Relaxed structures: amorphous Hf67Ga27Zr6 oxide

A learned potential made each cell by melting and quenching, and DFT then relaxed it at 0 K.

A cell of the glass, with its volume free (Ga10Hf24O67Zr2), relaxed in r2SCAN+rVV10:
103
Lattice="10.7697 0 0 0 10.7697 0 0 0 10.7697" pbc="T T T"
Hf 10.171 6.675 0.034
O 8.332 2.514 0.077
O 3.282 1.268 0.23
Hf 4.601 6.085 0.155
O 8.264 9.756 0.567
O 9.256 4.884 0.669
O 0.442 8.453 0.687
Hf 7.49 0.84 0.945
O 6.615 6.275 0.879
O 2.423 4.125 1.047
Hf 7.231 4.249 1.096
O 5.465 0.32 1.16
O 2.771 9.347 1.159
Hf 1.786 0.463 1.33
O 5.025 4.407 1.305
O 8.767 7.479 1.449
Hf 4.557 2.348 1.479
Hf 0.312 4.071 1.748
O 0.671 6.074 1.652
O 3.418 6.61 1.75
O 6.047 8.445 1.773
O 6.555 2.467 1.902
O 0.825 2.085 2.047
Hf 9.602 9.307 2.122
Hf 1.773 7.805 2.328
O 8.799 0.512 2.503
Hf 4.683 9.705 2.593
O 0.448 10.469 2.704
O 3.367 0.736 2.783
Hf 3.183 4.932 2.896
Zr 7.333 7.03 2.939
O 7.429 4.979 2.99
O 9.587 3.36 3.093
O 4.04 3.12 3.338
O 0.083 8.015 3.327
Hf 10.286 1.428 3.493
O 1.382 4.249 3.551
O 3.402 8.544 3.672
O 8.34 8.872 3.692
O 5.827 10.335 3.998
O 4.723 5.469 4.287
O 8.952 6.403 4.404
O 2.381 6.33 4.456
O 6.11 7.637 4.499
Hf 2.991 1.693 4.572
Hf 8.714 4.452 4.579
O 1.019 1.688 4.905
Ga 10.054 7.938 5.022
Hf 4.17 7.274 5.209
O 7.12 3.401 5.279
Hf 7.032 9.31 5.279
O 9.271 1.5 5.372
O 4.888 1.842 5.355
Hf 5.072 3.813 5.397
Hf 1.386 4.919 5.609
O 0.382 9.319 5.587
O 2.962 3.592 5.65
O 10.367 3.973 5.739
O 3.154 0.047 5.801
Ga 7.696 1.893 6.265
O 8.583 8.419 6.333
Ga 4.956 0.276 6.429
O 6.896 0.284 6.38
Ga 10.719 2.053 6.449
O 0.054 6.676 6.473
O 5.243 9.106 6.537
Hf 1.724 9.734 6.839
O 2.852 7.867 6.862
O 7.739 5.648 7.021
O 4.971 6.453 6.963
O 0.829 0.637 7.412
O 5.37 3.827 7.419
O 1.901 5.135 7.6
Hf 9.059 6.915 7.609
O 8.077 2.626 7.916
Ga 1.447 6.905 7.926
O 4.785 1.218 8.039
Ga 6.241 5.379 8.086
O 10.607 2.717 8.196
Hf 4.558 8.073 8.283
O 0.905 8.606 8.5
Ga 4.21 2.999 8.608
O 2.427 2.693 8.767
O 3.269 9.86 8.812
O 9.846 5.527 8.918
Ga 1.042 1.484 9.032
Ga 6.862 2.408 9.267
O 5.894 6.789 9.325
Hf 9.317 3.706 9.4
O 8.709 7.662 9.499
O 7.128 4.355 9.623
O 3.943 4.776 9.555
Hf 1.94 4.464 9.713
O 5.708 9.18 9.665
Zr 4.767 0.238 9.836
O 6.882 0.634 9.75
O 1.186 6.323 9.826
O 3.393 7.509 9.865
Ga 1.958 8.953 10.066
O 5.195 2.49 10.165
O 0.936 0.177 10.303
O 0.33 3.437 10.492
Hf 7.14 8.144 10.705

A cell of the glass, with its volume free (Ga10Hf24O67Zr2), relaxed in r2SCAN+rVV10:
103
Lattice="10.7315 0 0 0 10.7315 0 0 0 10.7315" pbc="T T T"
Hf 6.504 1.62 0.084
O 4.69 4.808 0.079
O 5.724 7.522 0.192
Hf 3.729 6.793 0.404
Hf 9.383 2.917 0.477
O 1.714 7.641 0.477
Hf 0.645 5.798 0.585
O 0.172 1.312 0.761
Hf 6.793 5.44 0.805
O 8.271 1.16 0.871
O 2.788 2.853 1.099
O 2.32 0.192 1.36
O 0.329 3.913 1.408
O 5.785 10.673 1.378
O 2.539 5.582 1.633
O 3.851 8.477 1.581
Hf 4.148 1.004 1.89
O 5.476 2.744 1.871
O 7.564 7.054 1.93
Hf 6.061 8.708 1.92
Hf 1.858 8.96 1.942
O 8.127 4.274 2.144
O 5.208 5.847 2.23
O 10.477 9.373 2.158
O 10.259 6.349 2.263
Hf 1.195 2.18 2.4
Zr 3.841 4.226 2.352
Hf 9.147 0.259 2.474
Ga 9.116 7.942 2.644
O 7.854 9.46 2.645
O 9.792 2.34 2.714
Ga 6.904 3.142 3.079
Hf 9.975 4.499 3.16
O 3.208 2.263 3.289
O 7.217 1.437 3.549
O 1.774 8.028 3.628
O 5.415 8.241 3.72
O 4.21 10.708 3.693
O 1.044 3.758 3.814
O 1.083 0.959 4.101
O 3.505 5.18 4.134
O 6.155 4.306 4.259
Zr 5.232 6.273 4.363
O 9.153 0.263 4.512
O 9.499 7.945 4.598
O 8.959 4.254 4.851
Hf 2.982 1.107 5.034
Ga 2.13 4.531 5.16
O 7.069 6.593 5.161
Hf 0.73 7.955 5.238
O 0.68 5.83 5.319
Hf 4.68 9.399 5.299
Hf 7.314 0.814 5.432
O 2.664 9.74 5.485
O 3.181 2.997 5.667
O 6.828 9.567 5.704
Hf 10.568 0.823 5.818
O 4.245 7.421 5.779
Hf 7.275 4.649 6.064
O 4.897 0.663 6.193
Ga 10.201 4.692 6.209
Hf 8.063 7.974 6.164
O 6.961 2.628 6.252
O 0.131 9.626 6.324
O 10.717 2.862 6.469
O 5.406 5.187 6.663
O 8.965 6.107 6.69
O 1.719 0.943 6.772
O 8.789 0.919 6.905
Ga 4.22 3.845 6.885
O 2.685 5.011 7.01
O 1.607 7.792 7.143
O 4.168 9.341 7.477
Hf 2.027 9.81 7.508
Ga 4.658 7.455 7.575
O 6.476 7.625 7.659
O 8.189 4.163 7.885
Ga 8.083 2.301 7.991
O 0.165 4.837 8.015
O 8.82 8.146 8.148
O 4.291 2.709 8.283
Ga 0.33 2.946 8.299
Hf 1.78 6.183 8.291
Hf 4.789 0.495 8.405
O 6.655 1.527 8.829
Hf 9.092 5.848 8.763
O 3.603 6.968 9.014
O 2.925 0.04 9.12
O 9.586 2.305 9.231
O 0.59 10.003 9.179
O 1.653 2.393 9.398
O 5.95 9.962 9.427
O 0.045 6.969 9.484
Hf 7.049 8.337 9.498
Ga 10.039 8.773 9.484
O 7.49 6.239 9.84
Hf 3.407 3.363 9.969
O 2.099 5.052 9.954
Ga 1.446 0.644 10.226
O 9.709 4.847 10.427
O 4.478 1.556 10.479
O 8.613 8.944 10.597
O 7.321 3.472 10.709

A cell of the glass, with its volume free (Ga10Hf24O67Zr2), relaxed in r2SCAN+rVV10:
103
Lattice="10.845 0 0 0 10.845 0 0 0 10.845" pbc="T T T"
O 10.45 0.739 0.026
O 10.346 3.419 0.263
Hf 3.029 1.87 0.431
Hf 5.941 2.575 0.419
O 8.452 6.94 0.473
Hf 2.671 7.469 0.65
O 0.76 8.461 0.705
O 4.478 8.255 0.775
O 4.32 3.725 0.889
O 4.748 0.953 1.034
O 8.053 1.167 1.029
Hf 1.332 4.616 1.026
Hf 8.682 4.905 1.038
O 10.571 5.856 0.962
Ga 0.677 10.316 0.991
Hf 6.403 7.499 1.193
O 2.363 0.064 1.447
Ga 9.729 2.071 1.392
O 6.62 5.435 1.405
O 6.218 9.59 1.748
O 1.942 2.774 1.822
O 2.899 5.784 1.834
Hf 9.97 7.629 1.801
Zr 4.227 10.034 1.982
Hf 8.031 10.197 1.973
O 10.104 9.797 2.34
O 6.109 2.933 2.407
O 8.81 3.382 2.391
O 8.061 8.184 2.606
O 2.831 8.557 2.589
Hf 5.083 4.776 2.667
O 10.768 1.369 2.755
O 0.532 4.352 2.969
O 9.034 5.935 2.989
O 5.663 6.825 3.175
O 0.388 7.376 3.341
O 8.206 0.497 3.675
Hf 1.249 2.598 3.758
Hf 7.624 2.558 3.802
O 4.738 10.521 3.941
O 6.838 4.63 4.129
Hf 10.161 0.01 4.21
O 3.018 2.07 4.245
Hf 7.465 6.625 4.25
Zr 10.789 5.676 4.317
Hf 2.106 8.145 4.336
O 4.29 4.585 4.722
O 0.894 9.676 4.696
Ga 4.502 1.297 4.894
O 6.042 2.305 4.988
O 1.846 6.271 5.031
O 0.255 1.438 5.235
O 7.011 8.435 5.175
Ga 5.327 9.224 5.289
O 8.788 2.934 5.381
O 0.831 3.976 5.5
O 9.357 6.595 5.457
O 3.574 8.72 5.585
Hf 5.954 4.133 6.021
O 9.554 10.034 6.077
Hf 2.792 4.862 6.157
O 7.011 5.883 6.326
O 6.168 10.528 6.321
Hf 10.354 2.825 6.633
Ga 0.525 9.785 6.585
O 4.349 1.646 6.709
Ga 7.785 9.507 6.665
O 2.077 10.652 7.071
O 1.254 8.225 7.174
O 4.647 5.008 7.344
Hf 8.921 6.266 7.383
O 2.605 3.406 7.508
O 4.996 8.091 7.521
O 6.72 2.952 7.602
O 9.717 4.442 7.645
O 2.262 5.886 7.814
O 7.919 8.028 7.845
Hf 3.286 9.053 7.8
Hf 5.876 0.958 7.917
O 0.657 1.826 7.935
Hf 2.754 1.447 8.057
O 7.791 10.715 8.13
Hf 5.867 6.609 8.447
O 4.236 10.693 8.518
Ga 8.03 3.654 8.766
O 7.629 5.509 8.793
Ga 1.158 7.094 8.776
O 9.244 2.181 8.854
O 10.109 7.168 8.866
Hf 3.3 4.578 9.169
O 4.236 2.52 9.485
O 2.523 8.276 9.499
Ga 0.328 2.216 9.738
Ga 8.427 7.988 9.717
Hf 8.451 0.561 9.833
O 6.568 1.206 9.831
O 4.624 5.903 9.811
O 1.969 0.921 9.879
O 6.538 7.772 10.012
O 1.861 3.436 10.199
O 1.881 5.932 10.295
O 7.602 3.626 10.612
O 8.65 9.554 10.792

A cell of the glass, with its volume free (Ga8Hf23O64Zr3), relaxed in r2SCAN+rVV10:
98
Lattice="10.5939 0 0 0 10.5939 0 0 0 10.5939" pbc="T T T"
Hf 2.748 8.176 0.007
O 4.021 4.384 0.116
Hf 5.385 6.191 0.149
O 3.565 1.866 0.327
Ga 9.767 5.645 0.434
O 8.368 4.472 0.684
Hf 10.106 10.287 0.789
Ga 1.839 1.756 0.967
Zr 7.451 1.266 1.141
O 4.007 9.417 1.147
O 3.761 6.776 1.284
O 6.504 7.562 1.301
O 0.744 5.721 1.407
O 7.973 9.809 1.455
O 2.049 3.487 1.625
O 5.845 4.768 1.6
Hf 4.569 3.145 1.739
O 5.516 1.065 1.819
O 1.284 0.29 1.881
O 9.341 1.235 2.04
O 8.959 6.612 1.958
O 1.954 8.046 2.408
O 7.411 2.84 2.471
Hf 7.573 4.983 2.547
O 10.128 8.95 2.519
Hf 4.11 8.122 2.868
Zr 7.84 8.313 2.981
Hf 0.32 6.827 3.053
O 3.559 1.98 3.217
O 5.779 9.265 3.398
O 4.04 4.361 3.479
Hf 1.256 9.728 3.487
Hf 9.125 2.469 3.641
Hf 2.108 3.659 3.728
O 6.836 6.581 3.688
Hf 4.828 0.506 3.771
O 9.136 4.483 3.757
O 3.245 9.794 3.816
O 0.542 2.305 3.902
O 1.379 5.465 4.153
O 9.283 7.217 4.38
O 3.864 6.983 4.521
O 6.637 1.388 4.722
O 6.631 4.297 4.673
O 0.993 8.027 4.794
O 7.997 9.24 4.829
O 0.095 10.384 5.048
Hf 4.829 5.289 5.108
Hf 7.937 5.979 5.388
O 9.066 1.988 5.553
O 2.178 2.968 5.661
O 4.769 0.201 5.776
Hf 0.56 1.627 5.936
Hf 9.788 8.657 5.932
Zr 2.128 7.024 6.141
Hf 6.858 10.356 6.066
Hf 7.093 2.855 6.192
O 6.131 6.429 6.315
O 8.431 4.396 6.485
O 3.371 5.359 6.496
O 1.903 0.491 6.894
O 8.972 6.86 6.88
O 5.334 3.496 6.965
O 0.86 5.523 7.015
O 3.475 8.247 6.979
Ga 1.994 4.055 7.118
O 8.681 9.871 7.183
O 0.607 8.229 7.39
Hf 3.613 10.333 7.352
O 7.131 1.259 7.469
O 5.864 9.286 7.459
O 0.268 2.891 7.55
Hf 5.294 7.463 7.824
Hf 9.698 5.14 7.885
O 4.444 1.226 8.543
Ga 8.022 0.085 8.725
O 8.639 3.49 8.722
O 2.709 3.811 8.763
Hf 4.632 3.225 8.872
Ga 0.002 8.005 9.138
O 5.999 4.859 9.19
Ga 10.192 2.529 9.316
O 3.46 9.604 9.309
O 9.467 6.504 9.426
O 4.069 6.97 9.38
O 6.598 7.391 9.359
O 1.581 6.698 9.701
O 0.231 4.267 9.844
O 9.042 9.161 9.787
Ga 7.341 3.847 9.905
O 8.772 1.196 10.046
O 6.562 10.317 9.993
O 0.61 1.331 10.279
Hf 4.64 0.235 10.429
O 6.128 2.506 10.424
O 0.885 9.042 10.448
Hf 2.052 4.948 10.521
Ga 7.344 8.615 10.536

A cell of the glass, with its volume free (Ga10Hf24O67Zr2), relaxed in r2SCAN+rVV10:
103
Lattice="10.9033 0 0 0 10.9033 0 0 0 10.9033" pbc="T T T"
Hf 3.442 0.599 0.126
O 9.398 7.997 0.081
O 10.579 10.179 0.222
O 8.14 2.468 0.449
O 3.083 5.854 0.581
Hf 5.728 9.563 0.555
O 1.719 3.72 0.865
Hf 3.855 3.894 0.898
Zr 9.082 6.125 0.937
O 7.02 6.287 0.898
Hf 0.643 8.478 0.991
O 10.563 1.856 1.294
O 0.261 6.533 1.409
O 1.942 0.08 1.486
Ga 8.9 9.816 1.495
O 3.479 2.051 1.671
O 4.986 7.825 1.675
O 4.446 10.469 1.829
Ga 3.381 6.964 2.025
O 2.332 8.488 2.027
O 7.182 9.217 2.048
Hf 1.467 2.01 2.119
Hf 8.674 2.367 2.396
O 4.616 4.653 2.471
O 10.314 9.107 2.521
O 9.33 4.423 2.627
Hf 6.695 7.36 2.652
O 8.641 0.327 2.802
O 8.64 6.824 2.898
Hf 2.918 10.234 3.207
O 6.944 2.44 3.337
O 0.965 0.624 3.689
Ga 10.846 4.068 3.721
O 1.567 3.231 3.79
O 3.156 6.491 3.809
O 6.416 5.947 4.067
Ga 10.836 9.997 4.064
O 9.887 2.486 4.155
Ga 4.621 5.31 4.156
Hf 8.383 5.515 4.508
O 6.874 8.657 4.484
O 1.537 9.174 4.474
Hf 7.648 10.564 4.456
O 3.251 0.84 4.64
O 5.805 0.397 4.846
O 3.991 9.222 4.795
Hf 6.283 2.473 5.228
O 10.327 4.946 5.224
O 9.394 9.618 5.164
O 4.847 4.013 5.439
Hf 1.514 1.713 5.457
O 7.784 3.828 5.503
Hf 2.499 7.675 5.521
Ga 5.475 8.363 5.549
O 7.982 1.224 5.791
O 4.607 6.818 5.852
O 0.529 7.26 5.941
O 8.497 6.747 6.02
Hf 9.473 2.517 6.14
O 10.755 0.976 6.177
Hf 4.247 0.115 6.26
O 2.421 5.829 6.6
O 0.908 3.278 6.687
Hf 9.884 8.263 6.701
O 5.317 1.652 7.032
Hf 0.515 5.349 7.044
O 2.596 1.128 7.13
O 5.501 9.464 7.084
Hf 4.35 5.253 7.167
O 2.846 8.724 7.257
O 9.31 4.053 7.644
Ga 8.358 5.778 7.762
O 3.568 3.578 7.873
O 8.252 9.062 7.921
O 10.057 6.572 8.031
O 6.745 6.733 7.967
O 5.974 4.486 8.104
O 10.825 9.242 8.144
Ga 6.558 8.533 8.262
Hf 1.919 2.574 8.571
Hf 5.292 2.757 8.825
O 7.311 2.388 8.937
O 1.364 4.763 8.889
O 4.222 6.471 8.886
Zr 3.062 8.112 9.11
O 10.877 2.628 9.339
O 9.266 0.678 9.415
Hf 9.45 9.538 9.475
Hf 9.049 3.427 9.628
O 8.065 5.288 9.68
O 1.716 0.872 9.879
Hf 6.127 5.947 9.871
O 3.591 2.409 9.99
O 6.031 8.151 9.992
Ga 7.471 1.056 10.238
O 1.427 7.558 10.16
O 3.762 9.573 10.265
O 5.571 0.626 10.417
Ga 10.851 1.064 10.47
O 5.391 4.168 10.534
Hf 1.149 5.406 10.78
O 10.137 4.672 10.875
O 7.734 10.206 10.855

A cell of the glass, with its volume free (Ga10Hf24O67Zr2), relaxed in r2SCAN+rVV10:
103
Lattice="10.8655 0 0 0 10.8655 0 0 0 10.8655" pbc="T T T"
Hf 10.607 9.567 0.243
O 8.079 5.411 0.286
O 2.119 6.538 0.478
Ga 7.327 9.615 0.476
Hf 2.246 0.292 1.074
O 3.382 4.024 1.196
O 8.927 9.853 1.244
O 0.227 0.549 1.345
O 5.102 6.31 1.253
O 1.568 9.197 1.279
O 6.844 3.553 1.475
O 5.13 1.261 1.573
O 5.915 9.101 1.623
Hf 3.088 5.865 1.968
Hf 8.021 4.919 2.391
O 9.946 4.886 2.398
Ga 5.093 10.502 2.538
O 8.698 1.952 2.617
O 2.362 1.639 2.68
Ga 3.473 3.037 2.76
Hf 5.683 7.476 2.871
O 10.584 8.151 2.882
O 3.296 10.268 2.877
Hf 6.738 2.157 3.003
O 3.655 7.543 3.044
Hf 10.255 0.966 3.126
O 7.621 6.798 3.116
O 1.481 6.312 3.232
Ga 10.494 6.351 3.217
Hf 1.896 8.585 3.211
O 6.553 0.138 3.503
O 5.086 3.206 3.564
O 3.067 4.626 3.834
O 0.788 10.189 3.951
O 7.665 3.897 4.103
O 9.162 10.478 4.114
O 5.635 5.984 4.401
O 0.609 1.905 4.471
O 5.73 8.599 4.541
Hf 2.309 0.599 4.656
Hf 10.108 8.808 4.764
Ga 4.754 4.437 4.928
O 9.667 6.69 5
O 1.23 7.775 5.112
O 6.644 1.85 5.171
Hf 1.964 5.757 5.344
Hf 7.621 0.036 5.372
O 3.687 1.812 5.4
Hf 7.285 6.92 5.363
O 2.981 9.579 5.354
O 8.172 8.742 5.549
O 9.094 1.703 5.732
O 0.481 4.474 5.692
Hf 7.758 3.324 6.128
Hf 4.718 8.907 6.221
O 3.496 4.899 6.332
Hf 0.079 2.317 6.382
O 7.967 5.356 6.406
O 5.687 10.641 6.421
O 5.707 3.863 6.509
O 1.4 0.703 6.597
Zr 5.154 1.761 6.74
O 3.375 7.324 6.714
O 10.697 9.242 6.723
Hf 9.975 5.667 6.871
O 5.922 7.278 6.868
Hf 1.729 8.525 7.023
O 9.583 3.683 7.322
O 0.968 6.481 7.322
O 8.107 10.539 7.341
O 7.084 2.047 7.731
Zr 4.594 5.862 7.822
Ga 9.188 9.143 7.776
O 8.947 7.323 7.911
O 3.119 9.829 7.925
O 1.283 2.791 8.168
O 4.11 1.299 8.413
O 10.152 1.431 8.437
Hf 2.09 0.904 8.524
Hf 8.268 0.942 8.923
O 10.129 5.382 9.031
O 3.065 5.143 9.139
O 1.699 8.098 9.106
Hf 10.376 3.31 9.289
O 6.206 5.483 9.281
O 4.472 7.583 9.306
O 9.328 9.862 9.497
Hf 1.195 6.196 9.637
Ga 3.27 8.958 9.617
Hf 8.777 6.786 9.896
O 8.495 2.839 9.958
O 5.416 3.038 10.043
O 1.224 10.692 9.976
O 6.783 0.196 10.245
Ga 2.775 3.701 10.331
Hf 4.978 1.203 10.376
O 7.207 7.987 10.414
O 2.825 1.835 10.519
Ga 6.959 3.947 10.465
O 0.944 4.148 10.452
Ga 5.702 6.854 10.457
O 10.423 7.498 10.646
O 3.824 10.268 10.781
